Relaxed surfaces of NiCuBi6 (Pmn21)

Miller indices refer to the conventional cell with roughly a = 4.2 Å, b = 8.9 Å, c = 11.4 Å. A slab's termination, or an adsorbate's site, needn't be the most stable one. Unless it was free, the lattice is the bulk crystal's, which may come from another functional.

A (011) slab (24 Bi, 4 Cu and 4 Ni atoms), relaxed in r2SCAN with the first 9 atoms held:
32
Lattice="4.1728 0 0 0 15.026 0 0 0 28.5365" pbc="T T F"
Bi 2.086 1.342 11.617
Bi 0 9.953 12.171
Bi 2.086 13.041 12.596
Bi 2.086 6.915 12.96
Bi 0 14.961 14.091
Bi 2.086 4.148 14.446
Bi 0 11.888 15.654
Bi 0 5.989 16.074
Bi 2.086 9.119 16.316
Bi 2.086 13.843 7.396
Bi 0 6.38 8.52
Bi 0 0.643 8.774
Bi 2.086 3.847 9.014
Bi 2.086 8.907 9.946
Bi 0 12.212 9.864
Cu 2.086 14.045 10.051
Ni 2.086 6.164 10.319
Cu 0 7.406 11.132
Bi 0 4.636 11.419
Ni 0 14.563 11.384
Bi 0 2.476 17.182
Cu 2.086 4.344 17.215
Bi 2.086 14.271 17.225
Ni 2.086 11.541 17.467
Cu 0 12.75 18.379
Ni 0 4.857 18.557
Bi 0 9.988 18.685
Bi 2.086 6.709 18.872
Bi 0 0.263 19.437
Bi 2.086 3.427 19.864
Bi 2.086 12.089 20.106
Bi 0 5.502 21.114

A (011) slab (48 Bi, 8 Cu and 8 Ni atoms), relaxed in r2SCAN with the first 24 atoms held:
64
Lattice="8.3456 0 0 0 15.026 0 0 0 28.8911" pbc="T T F"
Bi 2.086 1.342 11.617
Bi 6.259 1.342 11.617
Bi 0 9.953 12.171
Bi 4.173 9.953 12.171
Bi 2.086 13.041 12.596
Bi 6.259 13.041 12.596
Bi 2.086 6.915 12.96
Bi 6.259 6.915 12.96
Bi 0 14.961 14.091
Bi 4.173 14.961 14.091
Bi 2.086 4.148 14.446
Bi 6.259 4.148 14.446
Bi 0 11.888 15.654
Bi 4.173 11.888 15.654
Bi 0 5.989 16.074
Bi 4.173 5.989 16.074
Bi 2.086 9.119 16.316
Bi 6.259 9.119 16.316
Bi 0 2.544 17.143
Bi 4.173 2.544 17.143
Cu 2.086 4.416 17.212
Cu 6.259 4.416 17.212
Bi 2.086 14.321 17.165
Bi 6.259 14.321 17.165
Bi 2.086 13.656 7.499
Bi 0.003 6.351 8.51
Bi 4.17 6.351 8.51
Bi 4.21 0.558 8.899
Bi 8.309 0.558 8.899
Bi 6.259 3.848 9.005
Bi 2.086 3.897 8.993
Bi 4.232 12.296 9.767
Bi 8.287 12.296 9.767
Bi 2.086 8.97 9.977
Bi 6.259 8.964 9.989
Cu 6.259 14.117 9.97
Cu 2.086 14.076 10.105
Ni 2.086 6.203 10.315
Ni 6.259 6.162 10.318
Cu 4.178 7.415 11.126
Cu 8.34 7.415 11.126
Bi 0.002 4.673 11.441
Bi 4.171 4.673 11.441
Ni 0.001 14.545 11.43
Ni 4.172 14.545 11.43
Ni 2.086 11.625 17.369
Ni 6.259 11.546 17.515
Cu 4.176 12.775 18.343
Cu 8.342 12.775 18.343
Ni 0.013 4.902 18.572
Ni 4.16 4.902 18.572
Bi 4.206 9.99 18.727
Bi 8.312 9.99 18.727
Bi 2.086 6.77 18.88
Bi 6.259 6.835 18.91
Bi 4.208 0.316 19.373
Bi 8.311 0.316 19.373
Bi 6.259 3.483 19.834
Bi 2.086 3.496 19.882
Bi 2.086 12.146 20.044
Bi 6.259 12.204 20.2
Bi 4.181 5.579 21.123
Bi 8.337 5.579 21.123
Bi 6.259 9.318 21.21

A (032) slab (48 Bi, 8 Cu and 8 Ni atoms), relaxed in r2SCAN with the first 44 atoms held:
64
Lattice="4.1728 0 0 0 40.3092 0 0 0 29.6109" pbc="T T F"
Bi 0 7.913 11.526
Ni 0 12.559 11.582
Ni 2.086 19.317 11.661
Bi 2.086 4.783 11.758
Bi 2.086 22.06 11.843
Bi 0 28.84 11.967
Bi 2.086 14.324 12.13
Bi 0 25.26 12.402
Bi 2.086 10.876 12.497
Bi 0 17.576 12.461
Bi 0 34.719 12.609
Bi 2.086 1.795 12.725
Cu 0 20.339 12.743
Cu 2.086 27.089 12.805
Bi 2.086 31.877 12.766
Bi 0 22.696 14.216
Bi 0 12.496 14.312
Ni 0 27.342 14.272
Bi 2.086 19.566 14.448
Ni 2.086 34.1 14.351
Bi 2.086 36.843 14.532
Bi 0 3.314 14.657
Bi 2.086 29.107 14.819
Bi 0 40.044 15.092
Bi 2.086 25.659 15.187
Bi 0 32.359 15.151
Bi 0 9.193 15.299
Bi 2.086 16.578 15.415
Cu 0 35.123 15.432
Cu 2.086 1.563 15.495
Bi 2.086 6.351 15.456
Bi 0 37.479 16.906
Ni 0 1.816 16.961
Ni 2.086 8.574 17.041
Bi 0 27.28 17.001
Bi 2.086 34.35 17.138
Bi 2.086 11.317 17.222
Bi 0 18.097 17.346
Bi 2.086 3.582 17.509
Bi 0 6.833 17.84
Bi 0 14.518 17.782
Bi 2.086 0.133 17.877
Cu 0 9.597 18.122
Cu 2.086 16.346 18.184
Bi 2.086 2.688 7.215
Bi 0 5.109 7.246
Bi 2.086 12.569 7.522
Ni 2.086 4.583 9.024
Bi 2.086 7.349 9.212
Bi 0 14.131 9.213
Bi 0 10.563 9.64
Bi 0 2.839 9.744
Cu 0 5.589 10.049
Bi 2.086 17.247 9.989
Bi 0 19.876 9.966
Cu 2.086 12.324 10.175
Bi 2.086 27.34 10.197
Bi 0 1.949 19.547
Bi 0 11.906 19.593
Ni 0 16.556 19.61
Bi 2.086 8.649 19.709
Bi 2.086 18.293 20.26
Bi 2.086 14.932 20.562
Bi 0 16.829 22.219
